Relaxed crystal structures

Li5Cr2V5O12 (P1), relaxed in r2SCAN+U:
{"group": "P1", "cell": {"a": 5.056, "b": 5.103, "c": 9.726, "alpha": 85.24, "beta": 78.36, "gamma": 60.49}, "sites": [["Li", "1a", 0, 0, 0], ["Li", "1a", 0.0888, 0.3152, 0.7607], ["Li", "1a", 0.2364, 0.008, 0.2402], ["Li", "1a", 0.5753, 0.3447, 0.2401], ["Li", "1a", 0.7701, 0.9773, 0.7605], ["Cr", "1a", 0.1607, 0.6723, 0.4968], ["Cr", "1a", 0.6617, 0.6673, 0.9998], ["V", "1a", 0.3399, 0.3246, 0.9998], ["V", "1a", 0.4188, 0.6611, 0.7512], ["V", "1a", 0.4933, 0.0078, 0.4959], ["V", "1a", 0.8259, 0.3376, 0.504], ["V", "1a", 0.9036, 0.6846, 0.2487], ["O", "1a", 0.0537, 0.6429, 0.8815], ["O", "1a", 0.1229, 0.9864, 0.6214], ["O", "1a", 0.1941, 0.3564, 0.3774], ["O", "1a", 0.2899, 0.6638, 0.122], ["O", "1a", 0.3937, 0.9744, 0.8779], ["O", "1a", 0.4286, 0.3601, 0.6179], ["O", "1a", 0.5366, 0.6657, 0.378], ["O", "1a", 0.6119, 0.9975, 0.1178], ["O", "1a", 0.6974, 0.3431, 0.8798], ["O", "1a", 0.7888, 0.6759, 0.6179], ["O", "1a", 0.8886, 0.9953, 0.3774], ["O", "1a", 0.9498, 0.3643, 0.1213]]}

Ca2CrNbO6 (P21/c), relaxed in r2SCAN+U:
{"group": "P2_1/n", "cell": {"a": 5.402, "b": 5.518, "c": 7.699, "beta": 89.8}, "sites": [["Ca", "4e", 0.9895, 0.0462, 0.2486], ["Cr", "2c", 0.5, 0, 0.5], ["Nb", "2b", 0.5, 0, 0], ["O", "4e", 0.0838, 0.4766, 0.25], ["O", "4e", 0.7057, 0.2916, 0.0449], ["O", "4e", 0.706, 0.2931, 0.4574]]}

Ba3Cr2MoO9 (P63/mmc), relaxed in r2SCAN+U:
{"group": "P6_3/mmc", "cell": {"a": 5.702, "c": 13.991}, "sites": [["Ba", "2b", 0, 0, 0.25], ["Ba", "4f", "1/3", "2/3", 0.1007], ["Mo", "2a", 0, 0, 0], ["Cr", "4f", "1/3", "2/3", 0.8403], ["O", "6h", 0.5162, 0.0324, 0.25], ["O", "12k", 0.8392, 0.6784, 0.0783]]}

Y2CrTaO7 (Imma), relaxed in r2SCAN+U:
{"group": "Imma", "cell": {"a": 7.271, "b": 7.161, "c": 10.175}, "sites": [["Cr", "4a", 0, 0, 0], ["Ta", "4c", 0.25, 0.25, 0.25], ["Y", "4b", 0, 0, 0.5], ["Y", "4d", 0.25, 0.25, 0.75], ["O", "4e", 0, 0.25, 0.6222], ["O", "4e", 0, 0.25, 0.3286], ["O", "4e", 0, 0.25, 0.9102], ["O", "16j", 0.2092, 0.4537, 0.1239]]}

Lu2CrTaO7 (Imma), relaxed in r2SCAN+U:
{"group": "Imma", "cell": {"a": 7.214, "b": 7.082, "c": 10.079}, "sites": [["Cr", "4a", 0, 0, 0], ["Ta", "4c", 0.25, 0.25, 0.25], ["Lu", "4b", 0, 0, 0.5], ["Lu", "4d", 0.25, 0.25, 0.75], ["O", "4e", 0, 0.25, 0.6221], ["O", "4e", 0, 0.25, 0.3308], ["O", "4e", 0, 0.25, 0.9076], ["O", "16j", 0.2116, 0.4566, 0.1235]]}

Gd2CrTaO7 (Imma), relaxed in r2SCAN+U:
{"group": "Imma", "cell": {"a": 7.323, "b": 7.229, "c": 10.257}, "sites": [["Cr", "4a", 0, 0, 0], ["Ta", "4c", 0.25, 0.25, 0.25], ["Gd", "4b", 0, 0, 0.5], ["Gd", "4d", 0.25, 0.25, 0.75], ["O", "4e", 0, 0.25, 0.6223], ["O", "4e", 0, 0.25, 0.3267], ["O", "4e", 0, 0.25, 0.9123], ["O", "16j", 0.2071, 0.4513, 0.1242]]}

Y4Cr2TaSbO14 (C2/m), relaxed in r2SCAN+U:
{"group": "I2/m", "cell": {"a": 7.267, "b": 7.172, "c": 10.163, "beta": 89.73}, "sites": [["Ta", "2a", 0, 0, 0], ["Sb", "2d", 0.5, 0, 0], ["Cr", "4e", 0.25, 0.25, 0.25], ["Y", "4f", 0.25, 0.25, 0.75], ["Y", "2c", 0, 0, 0.5], ["Y", "2b", 0.5, 0, 0.5], ["O", "4i", 0.75, 0, 0.3723], ["O", "4i", 0.7491, 0, 0.0793], ["O", "4i", 0.7509, 0, 0.6607], ["O", "8j", 0.9591, 0.2029, 0.8736], ["O", "8j", 0.5387, 0.2045, 0.8742]]}

Y4Cr2NbSbO14 (P2221), relaxed in r2SCAN+U:
{"group": "P222_1", "cell": {"a": 7.197, "b": 7.229, "c": 10.192}, "sites": [["Cr", "2a", 0.7574, 0, 0], ["Nb", "2b", 0.7708, 0.5, 0], ["Cr", "2c", 0, 0.2359, 0.25], ["Sb", "2d", 0.5, 0.2425, 0.25], ["Y", "2a", 0.2372, 0, 0], ["Y", "2b", 0.2516, 0.5, 0], ["Y", "2c", 0, 0.7728, 0.25], ["Y", "2d", 0.5, 0.7586, 0.25], ["O", "4e", 0.7492, 0.2529, 0.625], ["O", "4e", 0.7485, 0.2477, 0.3326], ["O", "4e", 0.75, 0.2525, 0.9183], ["O", "4e", 0.9598, 0.4449, 0.1239], ["O", "4e", 0.5451, 0.4508, 0.1248], ["O", "4e", 0.9645, 0.0342, 0.1248], ["O", "4e", 0.546, 0.0382, 0.1258]]}

Y4Cr2NbSbO14 (C2/m), relaxed in r2SCAN+U:
{"group": "I2/m", "cell": {"a": 7.324, "b": 7.138, "c": 10.132, "beta": 90.23}, "sites": [["Nb", "2d", 0.5, 0, 0], ["Sb", "2b", 0.5, 0, 0.5], ["Cr", "4e", 0.25, 0.25, 0.25], ["Y", "4f", 0.75, 0.25, 0.25], ["Y", "2a", 0, 0, 0], ["Y", "2c", 0, 0, 0.5], ["O", "4i", 0.1393, 0, 0.2473], ["O", "4i", 0.7416, 0, 0.3961], ["O", "4i", 0.7417, 0, 0.1063], ["O", "8j", 0.4504, 0.2098, 0.3805], ["O", "8j", 0.4427, 0.2089, 0.1171]]}

Y4Cr2NbSbO14 (C2), relaxed in r2SCAN+U:
{"group": "C2", "cell": {"a": 10.197, "b": 10.199, "c": 10.192, "beta": 90.02}, "sites": [["Cr", "4c", 0.3797, 0.3805, 0.8734], ["Cr", "4c", 0.1194, 0.1191, 0.3766], ["Nb", "4c", 0.6342, 0.1342, 0.8765], ["Sb", "4c", 0.3712, 0.87, 0.3743], ["Y", "4c", 0.1143, 0.1143, 0.8735], ["Y", "4c", 0.3753, 0.8759, 0.8769], ["Y", "4c", 0.3822, 0.3817, 0.3763], ["Y", "4c", 0.629, 0.1294, 0.3729], ["O", "2b", 0, 0.7465, 0.5], ["O", "2a", 0, 0.2505, 0], ["O", "4c", 0.2517, -0.002, 0.7507], ["O", "4c", 0.4993, 0.2482, 0.2062], ["O", "4c", 0.5013, 0.749, 0.7077], ["O", "4c", 0.2498, 0.0015, 0.0435], ["O", "4c", 0.7486, 0.9977, 0.5417], ["O", "4c", 0.7032, 0.2565, 0.999], ["O", "4c", 0.2929, 0.7445, 0.4986], ["O", "4c", 0.2459, 0.7919, 0.2501], ["O", "4c", 0.756, 0.2011, 0.751], ["O", "2a", 0, 0.5437, 0], ["O", "2b", 0, 0.4506, 0.5], ["O", "4c", 0.4534, -0.0016, 0.252], ["O", "2a", 0, 0.964, 0], ["O", "2b", 0, 0.0331, 0.5], ["O", "4c", 0.0349, -0.0009, 0.2509]]}
